Relaxed structures from a DFT study of Cl at the coincidence interface of Rh(111) with β-Si3N4(0001)

They can include metastable forms and reference structures, such as a clean host or a free molecule. Learned potentials proposed many of the starting structures, and made any amorphous part.

A periodic cell (ClN96Rh124Si72), relaxed in r2SCAN with the first 67 atoms held:
293
Lattice="13.4368 0 0 -6.7184 11.6366 0 0 0 22.7301" pbc="T T T"
Rh 10.272 2.327 1.402
Rh 6.217 4.758 1.366
Rh -0.51 6.887 1.366
Rh 3.595 9.337 1.402
Rh -5.709 11.634 1.366
Rh -0.433 11.614 1.402
Rh -0.466 2.345 1.535
Rh 4.921 2.306 1.535
Rh 8.904 4.659 1.485
Rh 2.261 6.991 1.535
Rh -1.768 9.264 1.485
Rh 6.298 9.356 1.485
Rh 11.728 0.051 1.618
Rh 7.529 2.377 1.618
Rh 0.896 9.215 1.618
Rh 3.647 0.031 1.661
Rh 8.957 0.002 1.681
Rh 2.267 2.318 1.717
Rh -1.8 4.586 1.661
Rh 0.871 4.637 1.717
Rh 3.578 4.687 1.717
Rh -3.114 6.835 1.651
Rh 4.869 7.025 1.661
Rh 7.474 7.039 1.651
Rh -4.362 9.404 1.651
N 11.208 1.064 20.898
N 2.041 1.397 20.892
N 6.912 1.42 20.898
N 4.489 4.951 20.892
N 0.186 5.294 20.892
N 8.804 5.269 20.897
N -2.246 8.872 20.897
N 6.876 9.138 20.897
N 2.033 9.158 20.898
Si 5.164 1.6 20.961
Si -1.199 2.488 20.961
Si 9.484 3.67 20.998
Si -1.53 5.523 21.014
Si 5.545 6.323 21.014
Si 2.751 7.554 20.961
Si 5.152 9.348 20.998
Si -1.201 10.26 20.998
Si -4.018 11.432 21.014
N -2.229 3.908 21.07
N 4.496 7.736 21.07
N -2.269 11.634 21.07
N 2.239 3.881 22.198
N 8.957 0.002 22.286
Si 10.708 0.246 22.33
Si 7.87 1.396 22.33
Si 1.521 2.25 22.301
N -0.155 2.424 22.279
N 4.697 2.535 22.279
Si 4.01 4.075 22.301
Si 1.185 5.318 22.301
N 2.175 6.682 22.279
N -4.48 7.76 22.282
Si 1.574 10 22.33
N 9.006 2.753 22.417
Si 8.342 6.039 22.371
N 6.59 6.101 22.415
N -1.86 6.539 22.415
Si -2.683 8.087 22.371
Si 7.775 9.152 22.371
N 4.597 10.22 22.417
N -0.169 10.305 22.417
N -4.733 10.638 22.415
Rh 6.286 1.532 3.692
Rh 11.617 1.551 3.69
Rh 8.927 6.184 3.746
Rh -3.102 8.521 3.745
Rh 2.249 8.559 3.693
Rh 7.605 8.573 3.746
Rh 0.877 1.532 3.757
Rh 3.629 1.553 3.819
Rh 8.956 1.564 3.798
Rh -0.471 3.839 3.823
Rh 4.951 3.876 3.759
Rh 7.606 3.885 3.807
Rh 10.298 3.856 3.804
Rh -1.775 6.192 3.8
Rh 0.883 6.23 3.755
Rh 3.558 6.247 3.821
Rh 6.247 6.196 3.801
Rh -0.45 8.525 3.807
Rh 4.906 8.549 3.797
Rh -4.478 10.886 3.8
Rh -1.772 10.871 3.803
Rh 0.883 10.855 3.798
Rh 3.593 10.858 3.802
Rh 6.278 10.865 3.808
Rh 2.239 3.878 3.874
Rh 2.221 0.784 5.942
Rh -0.436 5.444 5.942
Rh 4.929 5.414 5.943
Rh 8.955 7.759 5.871
Rh 4.952 0.795 5.99
Rh 7.62 0.792 5.956
Rh 10.309 0.763 5.957
Rh 12.971 0.776 5.98
Rh 0.871 3.101 6.008
Rh 3.595 3.084 6.008
Rh 6.28 3.09 5.984
Rh 8.972 3.112 5.996
Rh 11.647 3.073 5.995
Rh 7.613 5.427 5.963
Rh 10.291 5.435 5.959
Rh 2.248 5.451 6.004
Rh -1.79 7.761 5.963
Rh 0.899 7.773 5.983
Rh 3.556 7.772 5.992
Rh 6.276 7.764 5.957
Rh -3.136 10.078 5.96
Rh -0.463 10.093 5.995
Rh 2.219 10.083 5.958
Rh 4.925 10.069 5.995
Rh 7.61 10.086 5.967
Rh 3.544 0.025 8.091
Rh 8.958 0.001 8.131
Rh 2.228 2.303 8.119
Rh 6.287 4.636 8.138
Rh -1.752 4.677 8.092
Rh 0.88 4.676 8.114
Rh 3.605 4.657 8.114
Rh 4.923 6.939 8.092
Rh -3.178 7.01 8.124
Rh -0.444 7.006 8.138
Rh 7.656 7.002 8.122
Rh -4.486 9.262 8.127
Rh -5.847 11.631 8.137
Rh 6.27 0.054 8.16
Rh 10.348 2.303 8.164
Rh 7.659 2.378 8.196
Rh 9.008 4.67 8.182
Rh -1.834 9.346 8.18
Rh 0.825 9.324 8.195
Rh 3.537 9.28 8.162
Rh 6.257 9.257 8.18
Rh 4.947 11.572 8.193
Rh -0.41 2.324 8.29
Rh 4.909 2.358 8.29
Rh 2.218 6.952 8.286
Rh 6.36 6.198 10.181
Rh -1.835 6.291 10.183
Rh -4.527 10.79 10.181
Rh 9.026 1.558 10.326
Rh 10.573 3.832 10.301
Rh 4.756 8.327 10.303
Rh 3.554 10.797 10.328
Rh 0.858 10.919 10.325
Rh -1.883 11.109 10.3
Rh 11.635 1.376 10.372
Rh 6.428 1.633 10.374
Rh 2.091 8.622 10.371
Rh 0.856 1.339 10.547
Rh 3.498 1.812 10.535
Rh -0.17 3.81 10.54
Rh 7.744 3.91 10.472
Rh 5.123 3.951 10.544
Rh 3.391 6.009 10.534
Rh 9.004 6.223 10.467
Rh 0.731 6.337 10.541
Rh 7.599 8.481 10.476
Rh -3.173 8.566 10.477
Rh -0.539 8.633 10.458
Rh 6.231 10.73 10.461
Cl 2.246 3.879 10.596
N 2.063 1.359 12.285
Si 9.334 3.686 12.322
N 4.507 4.985 12.284
N 0.148 5.286 12.282
N 8.657 5.275 12.283
Si -1.575 5.558 12.314
Si 5.601 6.341 12.314
N -2.187 8.739 12.29
N 6.96 9.255 12.287
Si 5.247 9.469 12.323
Si -1.143 10.113 12.323
Si -4.026 11.369 12.316
N 11.239 1.215 12.395
N 6.765 1.365 12.395
Si 5.074 1.575 12.363
Si -1.17 2.573 12.364
N 11.099 3.942 12.385
Si 2.816 7.486 12.365
N 4.586 7.811 12.384
N 2.152 9.054 12.394
N -2.246 11.516 12.384
N 8.958 -0.001 13.611
N 2.24 3.878 13.648
Si 10.7 0.241 13.676
Si 7.878 1.387 13.676
Si 1.562 2.277 13.694
N 8.883 2.829 13.75
Si 3.965 4.092 13.693
Si 1.192 5.265 13.693
Si 8.237 6.163 13.709
N 8.957 7.755 13.663
Si -2.742 7.929 13.712
Si 7.939 9.175 13.711
Si 1.577 10.007 13.675
N -0.174 10.154 13.749
N 4.729 10.287 13.75
N -0.169 2.508 13.778
N 4.63 2.477 13.776
N 6.519 6.343 13.781
N -2.036 6.351 13.782
N 2.257 6.65 13.776
N -4.483 10.574 13.783
N 11.199 1.041 15.168
N 2.009 1.411 15.161
N 6.935 1.421 15.168
Si 5.192 1.612 15.187
Si -1.2 2.454 15.187
Si 9.435 3.684 15.175
N 11.19 3.87 15.155
N 4.491 4.913 15.159
N 0.218 5.312 15.159
N 8.725 5.295 15.161
Si -1.533 5.479 15.195
Si 5.511 6.345 15.195
Si 2.725 7.569 15.187
N 4.475 7.768 15.154
N -2.231 8.787 15.163
N 2.02 9.174 15.168
N 6.941 9.189 15.163
Si 5.192 9.381 15.175
Si -1.191 10.206 15.175
Si -3.979 11.448 15.196
N -2.229 11.634 15.155
N 8.957 0 16.591
Si 10.704 0.192 16.598
Si 7.918 1.416 16.599
Si 1.531 2.268 16.601
N -0.221 2.443 16.624
N 4.713 2.467 16.623
N 8.941 2.85 16.625
N 2.239 3.879 16.595
Si 3.988 4.071 16.6
Si 1.198 5.298 16.6
Si 8.249 6.148 16.606
N -2.008 6.342 16.635
N 6.496 6.326 16.634
N 2.225 6.727 16.623
N -4.479 7.758 16.603
Si -2.731 7.949 16.607
Si 7.918 9.176 16.607
Si 1.532 10.028 16.598
N -0.221 10.197 16.624
N 4.716 10.226 16.624
N -4.489 10.605 16.636
N 11.211 1.027 18.046
N 2 1.407 18.044
N 6.942 1.439 18.046
N 4.5 4.909 18.044
N 0.217 5.322 18.044
N 8.722 5.289 18.049
N -2.224 8.789 18.05
N 2.001 9.172 18.046
N 6.936 9.196 18.05
Si 5.188 1.609 18.063
Si -1.202 2.461 18.063
Si 9.45 3.688 18.073
N -2.241 3.882 18.087
Si -1.535 5.494 18.087
Si 5.524 6.34 18.086
Si 2.731 7.569 18.063
N 4.481 7.758 18.087
Si 5.185 9.367 18.073
Si -1.2 10.22 18.073
Si -3.991 11.441 18.087
N -2.242 11.635 18.087
N 8.957 0.001 19.509
Si 10.706 0.184 19.481
Si 7.925 1.424 19.481
Si 1.523 2.269 19.477
N -0.226 2.453 19.495
N 4.708 2.459 19.495
N 8.961 2.844 19.524
N 2.239 3.88 19.494
Si 3.992 4.066 19.477
Si 1.201 5.306 19.478
Si 8.258 6.146 19.492
N 6.509 6.319 19.533
N -2.009 6.358 19.534
N 2.235 6.729 19.495
N -4.48 7.759 19.512
Si -2.733 7.96 19.493
Si 7.909 9.171 19.493
Si 1.523 10.032 19.48
N -0.225 10.22 19.524
N 4.698 10.213 19.524
N -4.502 10.599 19.534

A periodic cell (ClN96Rh124Si72), relaxed in r2SCAN with the first 67 atoms held:
293
Lattice="13.4368 0 0 -6.7184 11.6366 0 0 0 22.7301" pbc="T T T"
Rh 10.272 2.327 1.402
Rh 6.217 4.758 1.366
Rh -0.51 6.887 1.366
Rh 3.595 9.337 1.402
Rh -5.709 11.634 1.366
Rh -0.433 11.614 1.402
Rh -0.466 2.345 1.535
Rh 4.921 2.306 1.535
Rh 8.904 4.659 1.485
Rh 2.261 6.991 1.535
Rh -1.768 9.264 1.485
Rh 6.298 9.356 1.485
Rh 11.728 0.051 1.618
Rh 7.529 2.377 1.618
Rh 0.896 9.215 1.618
Rh 3.647 0.031 1.661
Rh 8.957 0.002 1.681
Rh 2.267 2.318 1.717
Rh -1.8 4.586 1.661
Rh 0.871 4.637 1.717
Rh 3.578 4.687 1.717
Rh -3.114 6.835 1.651
Rh 4.869 7.025 1.661
Rh 7.474 7.039 1.651
Rh -4.362 9.404 1.651
N 11.208 1.064 20.898
N 2.041 1.397 20.892
N 6.912 1.42 20.898
N 4.489 4.951 20.892
N 0.186 5.294 20.892
N 8.804 5.269 20.897
N -2.246 8.872 20.897
N 6.876 9.138 20.897
N 2.033 9.158 20.898
Si 5.164 1.6 20.961
Si -1.199 2.488 20.961
Si 9.484 3.67 20.998
Si -1.53 5.523 21.014
Si 5.545 6.323 21.014
Si 2.751 7.554 20.961
Si 5.152 9.348 20.998
Si -1.201 10.26 20.998
Si -4.018 11.432 21.014
N -2.229 3.908 21.07
N 4.496 7.736 21.07
N -2.269 11.634 21.07
N 2.239 3.881 22.198
N 8.957 0.002 22.286
Si 10.708 0.246 22.33
Si 7.87 1.396 22.33
Si 1.521 2.25 22.301
N -0.155 2.424 22.279
N 4.697 2.535 22.279
Si 4.01 4.075 22.301
Si 1.185 5.318 22.301
N 2.175 6.682 22.279
N -4.48 7.76 22.282
Si 1.574 10 22.33
N 9.006 2.753 22.417
Si 8.342 6.039 22.371
N 6.59 6.101 22.415
N -1.86 6.539 22.415
Si -2.683 8.087 22.371
Si 7.775 9.152 22.371
N 4.597 10.22 22.417
N -0.169 10.305 22.417
N -4.733 10.638 22.415
Rh 6.306 1.531 3.692
Rh 11.631 1.549 3.694
Rh -3.091 8.52 3.746
Rh 2.265 8.564 3.686
Rh 0.894 1.533 3.769
Rh 3.654 1.55 3.822
Rh 8.975 1.562 3.809
Rh -0.463 3.836 3.831
Rh 4.972 3.878 3.762
Rh 7.63 3.882 3.815
Rh 10.307 3.854 3.805
Rh -1.768 6.191 3.785
Rh 0.901 6.229 3.762
Rh 3.576 6.25 3.824
Rh 6.27 6.201 3.793
Rh 8.94 6.182 3.751
Rh -0.442 8.523 3.795
Rh 4.927 8.553 3.799
Rh 7.625 8.57 3.751
Rh -4.461 10.878 3.788
Rh -1.754 10.863 3.793
Rh 0.903 10.856 3.804
Rh 3.61 10.862 3.807
Rh 6.298 10.866 3.802
Rh 2.257 3.876 3.87
Rh 2.245 0.787 5.946
Rh -0.407 5.436 5.942
Rh 4.946 5.405 5.949
Rh -4.455 7.757 5.882
Rh 0.929 7.758 5.943
Rh -0.44 0.776 5.979
Rh 4.977 0.792 5.965
Rh 7.642 0.79 5.963
Rh 10.326 0.761 5.995
Rh -1.769 3.072 5.994
Rh 0.9 3.104 6.003
Rh 3.615 3.08 6.011
Rh 6.3 3.086 5.991
Rh 8.991 3.103 6.022
Rh -3.119 5.431 5.962
Rh 2.275 5.443 6.002
Rh 7.626 5.423 5.965
Rh -1.763 7.752 5.957
Rh 3.59 7.771 5.991
Rh 6.298 7.76 5.96
Rh -5.795 10.094 5.964
Rh -3.105 10.079 5.96
Rh -0.429 10.091 5.991
Rh 2.25 10.075 5.958
Rh 4.952 10.073 5.996
Rh 0.903 0.001 8.134
Rh 3.6 0.035 8.087
Rh 6.292 0.052 8.14
Rh 3.62 4.64 8.15
Rh 6.311 4.626 8.137
Rh -1.716 4.683 8.093
Rh 4.954 6.929 8.088
Rh -3.14 7.007 8.132
Rh -0.39 7.002 8.108
Rh 7.685 7.006 8.129
Rh -4.441 9.261 8.121
Rh 0.888 9.296 8.14
Rh 8.978 0.001 8.162
Rh 2.265 2.322 8.152
Rh 10.381 2.325 8.186
Rh 0.932 4.669 8.158
Rh 9.024 4.676 8.172
Rh -1.77 9.345 8.191
Rh 3.579 9.289 8.171
Rh 6.302 9.27 8.173
Rh 4.984 11.595 8.186
Rh -0.387 2.335 8.266
Rh 4.968 2.343 8.273
Rh 7.707 2.36 8.254
Rh 2.257 6.961 8.258
Rh 6.371 6.193 10.196
Rh -1.761 6.336 10.191
Rh -4.445 10.802 10.165
Rh 2.291 3.867 10.287
Rh 10.566 3.946 10.273
Rh 4.874 8.358 10.265
Rh 2.161 8.608 10.332
Rh -1.8 10.992 10.298
Rh 11.826 1.428 10.368
Rh 6.492 1.599 10.402
Rh 7.723 3.974 10.431
Rh -0.453 8.616 10.372
Rh 6.418 10.789 10.444
Rh 1.026 1.483 10.476
Rh 3.636 1.696 10.468
Rh -0.235 3.841 10.53
Rh 5.03 3.93 10.523
Rh 3.51 6.078 10.507
Rh 0.853 6.241 10.525
Rh 9.03 6.223 10.469
Rh 7.618 8.493 10.471
Rh -3.11 8.561 10.47
Rh 3.799 10.731 10.463
Cl 1.509 11.329 10.512
Rh 9.263 1.774 10.757
N 2.05 1.349 12.287
N 10.976 1.282 12.313
Si -1.277 2.602 12.349
Si 9.297 3.638 12.345
N 4.465 4.984 12.274
N 8.594 5.226 12.269
N 0.116 5.276 12.274
Si -1.607 5.588 12.32
Si 5.56 6.35 12.307
N -2.314 8.735 12.343
N 6.909 9.32 12.261
Si 5.179 9.518 12.296
Si -1.227 10.039 12.338
Si -4.046 11.363 12.316
N 6.717 1.428 12.433
Si 5.039 1.563 12.381
N 11.046 3.985 12.383
Si 2.783 7.482 12.358
N 4.557 7.832 12.368
N 2.071 9.022 12.378
N -2.265 11.499 12.374
N 2.185 3.864 13.584
N 2.166 11.622 13.645
Si 10.609 0.246 13.678
Si 7.827 1.395 13.706
Si 1.503 2.258 13.663
N -0.252 2.446 13.736
Si 3.915 4.085 13.68
Si 1.157 5.263 13.676
Si 8.182 6.134 13.696
N 8.878 7.735 13.664
Si -2.825 7.919 13.745
Si 7.885 9.179 13.693
Si 1.52 9.984 13.668
N -0.228 10.13 13.74
N 4.692 10.321 13.746
N 4.572 2.471 13.785
N 8.84 2.828 13.8
N 6.469 6.33 13.775
N -2.075 6.358 13.796
N 2.238 6.634 13.77
N -4.519 10.566 13.778
N 1.958 1.409 15.142
N 4.441 7.775 15.144
N 11.143 1.046 15.159
N 6.888 1.419 15.193
Si 5.147 1.611 15.194
Si -1.246 2.447 15.181
Si 9.4 3.687 15.198
N 11.158 3.87 15.161
N 4.445 4.91 15.151
N 0.189 5.302 15.15
N 8.689 5.294 15.161
Si -1.564 5.478 15.2
Si 5.47 6.343 15.19
Si 2.694 7.565 15.18
N -2.285 8.786 15.179
N 1.981 9.164 15.161
N 6.903 9.196 15.155
Si 5.157 9.392 15.168
Si -1.235 10.2 15.175
Si -4.021 11.446 15.187
N -2.27 11.632 15.153
Si 10.669 0.192 16.6
Si 7.887 1.416 16.61
Si 1.5 2.264 16.588
N -0.252 2.437 16.609
N 4.678 2.465 16.632
N 8.914 2.848 16.643
N 2.209 3.875 16.577
Si 3.958 4.069 16.598
Si 1.173 5.295 16.592
Si 8.217 6.149 16.603
N -2.031 6.341 16.642
N 6.464 6.323 16.626
N 2.201 6.723 16.619
N 8.926 7.757 16.606
Si -2.762 7.947 16.622
Si 7.888 9.177 16.599
Si 1.501 10.024 16.593
N -0.252 10.192 16.617
N 4.687 10.229 16.623
N -4.521 10.607 16.631
N 2.206 11.634 16.598
N 11.192 1.027 18.042
N 1.98 1.407 18.034
N 4.478 4.909 18.041
N 0.202 5.32 18.043
N 8.703 5.291 18.046
N 1.98 9.17 18.04
N 6.917 9.197 18.049
N 6.92 1.438 18.058
Si 5.167 1.608 18.068
Si -1.221 2.46 18.06
Si 9.432 3.689 18.08
N 11.179 3.882 18.09
Si -1.55 5.492 18.091
Si 5.503 6.34 18.085
Si 2.712 7.568 18.058
N 4.462 7.759 18.082
N -2.244 8.789 18.056
Si 5.166 9.368 18.071
Si -1.219 10.219 18.074
Si -4.011 11.441 18.081
N -2.261 11.634 18.086
N 8.95 0 19.509
Si 10.698 0.184 19.482
Si 7.917 1.424 19.482
Si 1.515 2.267 19.474
N -0.235 2.451 19.488
N 4.696 2.459 19.5
N 8.953 2.844 19.529
N 2.23 3.879 19.488
Si 3.982 4.066 19.479
Si 1.193 5.305 19.474
Si 8.248 6.145 19.492
N 6.498 6.319 19.528
N -2.017 6.358 19.537
N 2.226 6.728 19.494
N 8.947 7.759 19.515
Si -2.743 7.959 19.499
Si 7.9 9.172 19.488
Si 1.515 10.03 19.479
N -0.233 10.22 19.52
N 4.69 10.212 19.525
N -4.513 10.601 19.532

A periodic cell (ClN96Rh124Si72), relaxed in r2SCAN with the first 67 atoms held:
293
Lattice="13.4368 0 0 -6.7184 11.6366 0 0 0 22.7301" pbc="T T T"
Rh 10.272 2.327 1.402
Rh 6.217 4.758 1.366
Rh -0.51 6.887 1.366
Rh 3.595 9.337 1.402
Rh -5.709 11.634 1.366
Rh -0.433 11.614 1.402
Rh -0.466 2.345 1.535
Rh 4.921 2.306 1.535
Rh 8.904 4.659 1.485
Rh 2.261 6.991 1.535
Rh -1.768 9.264 1.485
Rh 6.298 9.356 1.485
Rh 11.728 0.051 1.618
Rh 7.529 2.377 1.618
Rh 0.896 9.215 1.618
Rh 3.647 0.031 1.661
Rh 8.957 0.002 1.681
Rh 2.267 2.318 1.717
Rh -1.8 4.586 1.661
Rh 0.871 4.637 1.717
Rh 3.578 4.687 1.717
Rh -3.114 6.835 1.651
Rh 4.869 7.025 1.661
Rh 7.474 7.039 1.651
Rh -4.362 9.404 1.651
N 11.208 1.064 20.898
N 2.041 1.397 20.892
N 6.912 1.42 20.898
N 4.489 4.951 20.892
N 0.186 5.294 20.892
N 8.804 5.269 20.897
N -2.246 8.872 20.897
N 6.876 9.138 20.897
N 2.033 9.158 20.898
Si 5.164 1.6 20.961
Si -1.199 2.488 20.961
Si 9.484 3.67 20.998
Si -1.53 5.523 21.014
Si 5.545 6.323 21.014
Si 2.751 7.554 20.961
Si 5.152 9.348 20.998
Si -1.201 10.26 20.998
Si -4.018 11.432 21.014
N -2.229 3.908 21.07
N 4.496 7.736 21.07
N -2.269 11.634 21.07
N 2.239 3.881 22.198
N 8.957 0.002 22.286
Si 10.708 0.246 22.33
Si 7.87 1.396 22.33
Si 1.521 2.25 22.301
N -0.155 2.424 22.279
N 4.697 2.535 22.279
Si 4.01 4.075 22.301
Si 1.185 5.318 22.301
N 2.175 6.682 22.279
N -4.48 7.76 22.282
Si 1.574 10 22.33
N 9.006 2.753 22.417
Si 8.342 6.039 22.371
N 6.59 6.101 22.415
N -1.86 6.539 22.415
Si -2.683 8.087 22.371
Si 7.775 9.152 22.371
N 4.597 10.22 22.417
N -0.169 10.305 22.417
N -4.733 10.638 22.415
Rh 6.294 1.532 3.693
Rh 11.629 1.552 3.69
Rh -3.091 8.515 3.746
Rh 2.262 8.557 3.682
Rh 0.891 1.527 3.761
Rh 3.637 1.552 3.818
Rh 8.966 1.566 3.797
Rh -0.462 3.842 3.827
Rh 4.961 3.878 3.762
Rh 7.616 3.887 3.811
Rh 10.305 3.859 3.805
Rh -1.774 6.192 3.791
Rh 0.893 6.223 3.753
Rh 3.571 6.244 3.825
Rh 6.264 6.201 3.794
Rh 8.936 6.183 3.753
Rh -0.443 8.52 3.803
Rh 4.924 8.547 3.794
Rh 7.622 8.567 3.751
Rh -4.457 10.871 3.799
Rh -1.761 10.868 3.797
Rh 0.893 10.857 3.791
Rh 3.601 10.857 3.806
Rh 6.296 10.863 3.804
Rh 2.25 3.875 3.871
Rh 2.239 0.787 5.948
Rh -0.415 5.426 5.944
Rh -4.462 7.756 5.887
Rh 2.249 10.085 5.936
Rh -0.448 0.777 5.979
Rh 4.97 0.782 5.981
Rh 7.639 0.789 5.954
Rh 10.326 0.77 5.957
Rh 0.891 3.094 6.002
Rh 3.61 3.078 6.008
Rh 6.292 3.084 5.988
Rh 8.982 3.115 6
Rh 11.657 3.075 5.99
Rh -3.125 5.435 5.972
Rh 2.269 5.443 6.004
Rh 4.941 5.406 5.951
Rh 7.62 5.425 5.97
Rh -1.769 7.754 5.967
Rh 0.928 7.768 5.953
Rh 3.585 7.772 5.98
Rh 6.292 7.761 5.962
Rh -5.806 10.093 5.97
Rh -3.121 10.081 5.954
Rh -0.447 10.082 5.984
Rh 4.956 10.078 5.985
Rh 0.896 -0.001 8.136
Rh 3.586 0.016 8.099
Rh 8.991 0.002 8.122
Rh 0.921 4.645 8.148
Rh 6.292 4.623 8.139
Rh -1.73 4.683 8.112
Rh 4.939 6.934 8.094
Rh -0.403 6.993 8.069
Rh 7.675 7.005 8.137
Rh -4.457 9.267 8.128
Rh 0.889 9.324 8.13
Rh 3.58 9.288 8.138
Rh 6.3 0.021 8.159
Rh 2.249 2.311 8.151
Rh 10.362 2.311 8.159
Rh 7.681 2.372 8.204
Rh 3.612 4.638 8.152
Rh 9.017 4.678 8.183
Rh -3.141 7.019 8.155
Rh -1.785 9.329 8.196
Rh 6.287 9.266 8.176
Rh 4.969 11.579 8.197
Rh -0.411 2.317 8.268
Rh 4.952 2.334 8.264
Rh 2.243 6.964 8.254
Rh 6.347 6.192 10.185
Rh -1.751 6.34 10.223
Rh -4.476 10.806 10.176
Rh 9.045 1.56 10.343
Rh 2.282 3.829 10.275
Rh 10.497 3.866 10.293
Rh 4.82 8.391 10.292
Rh 2.112 8.613 10.341
Rh 3.587 10.797 10.327
Rh 0.912 10.929 10.278
Rh -1.774 11.011 10.317
Rh 11.676 1.397 10.366
Rh 6.442 1.611 10.371
Rh 0.959 1.451 10.494
Rh 3.576 1.665 10.473
Rh -0.284 3.756 10.518
Rh 5.008 3.914 10.541
Rh 7.712 3.929 10.479
Rh 0.92 6.024 10.484
Rh 3.528 6.069 10.512
Rh 9.022 6.22 10.459
Rh 7.61 8.493 10.467
Rh -3.138 8.592 10.475
Rh 6.299 10.764 10.479
Cl -0.183 8.005 11.019
N 2.028 1.377 12.288
Si 9.289 3.686 12.331
N 4.476 4.997 12.278
N 0.104 5.201 12.291
N 8.617 5.278 12.282
Si -1.615 5.546 12.336
Si 5.592 6.343 12.312
N 6.951 9.313 12.27
Si 5.232 9.504 12.324
Si -4.061 11.395 12.325
N 11.19 1.22 12.383
N 6.751 1.409 12.4
Si 5.07 1.626 12.362
Si -1.224 2.583 12.381
N 11.048 3.949 12.39
Si 2.842 7.521 12.364
N 4.605 7.831 12.382
N -2.418 8.87 12.383
N 2.196 9.098 12.387
Si -1.283 10.13 12.38
N -2.288 11.585 12.385
N 8.925 0.008 13.618
N 2.215 3.885 13.6
Si 10.668 0.251 13.679
Si 7.853 1.398 13.685
Si 1.527 2.286 13.684
Si 3.935 4.106 13.688
Si 1.164 5.267 13.673
Si 8.196 6.159 13.717
N 2.229 6.666 13.747
N 8.886 7.751 13.698
Si -2.823 7.953 13.742
Si 7.906 9.196 13.713
Si 1.549 10.015 13.661
N -0.215 10.143 13.735
N -0.205 2.504 13.778
N 4.61 2.499 13.782
N 8.859 2.835 13.763
N 6.483 6.33 13.787
N -2.067 6.379 13.784
N 4.714 10.307 13.757
N -4.527 10.601 13.791
N 4.445 7.778 15.149
N 4.466 0.004 15.156
N 11.17 1.053 15.171
N 1.99 1.429 15.156
N 6.91 1.425 15.174
Si 5.168 1.619 15.188
Si -1.224 2.462 15.193
Si 9.417 3.691 15.182
N 11.172 3.884 15.158
N 4.454 4.925 15.159
N 0.201 5.325 15.151
N 8.701 5.296 15.166
Si -1.553 5.497 15.195
Si 5.479 6.352 15.198
Si 2.694 7.578 15.174
N -2.269 8.794 15.19
N 1.987 9.181 15.157
N 6.912 9.199 15.167
Si 5.167 9.391 15.178
Si -1.22 10.204 15.183
Si -4.006 11.462 15.198
N 8.938 0.004 16.592
Si 10.683 0.199 16.602
Si 7.9 1.421 16.6
Si 1.513 2.276 16.599
N -0.238 2.448 16.624
N 4.694 2.473 16.626
N 8.927 2.852 16.629
N 2.219 3.887 16.585
Si 3.968 4.077 16.6
Si 1.18 5.307 16.593
Si 8.228 6.153 16.608
N -2.024 6.348 16.643
N 6.474 6.33 16.632
N 2.206 6.736 16.615
N 8.936 7.761 16.616
Si -2.752 7.952 16.626
Si 7.898 9.182 16.607
Si 1.513 10.033 16.594
N -0.24 10.2 16.624
N 4.694 10.232 16.629
N -4.511 10.615 16.636
N 11.199 1.03 18.048
N 1.99 1.413 18.041
N 6.929 1.443 18.049
N 4.485 4.913 18.044
N 0.207 5.326 18.043
N 8.709 5.291 18.049
N 1.988 9.176 18.04
N 4.465 0.002 18.087
Si 5.176 1.613 18.064
Si -1.214 2.464 18.066
Si 9.438 3.69 18.075
N 11.185 3.884 18.09
Si -1.545 5.495 18.089
Si 5.51 6.344 18.088
Si 2.719 7.573 18.057
N 4.468 7.761 18.085
N -2.236 8.793 18.061
N 6.923 9.2 18.053
Si 5.172 9.371 18.075
Si -1.213 10.224 18.077
Si -4.004 11.446 18.086
N 8.952 0.002 19.509
Si 10.7 0.185 19.483
Si 7.92 1.426 19.48
Si 1.518 2.271 19.478
N -0.231 2.454 19.494
N 4.701 2.461 19.497
N 8.956 2.845 19.525
N 2.233 3.882 19.492
Si 3.986 4.068 19.479
Si 1.196 5.308 19.474
Si 8.252 6.146 19.494
N 6.502 6.321 19.532
N -2.015 6.359 19.537
N 2.229 6.731 19.492
N 8.951 7.76 19.517
Si -2.74 7.96 19.499
Si 7.903 9.173 19.491
Si 1.518 10.033 19.479
N -0.23 10.222 19.523
N 4.691 10.214 19.527
N -4.509 10.602 19.534
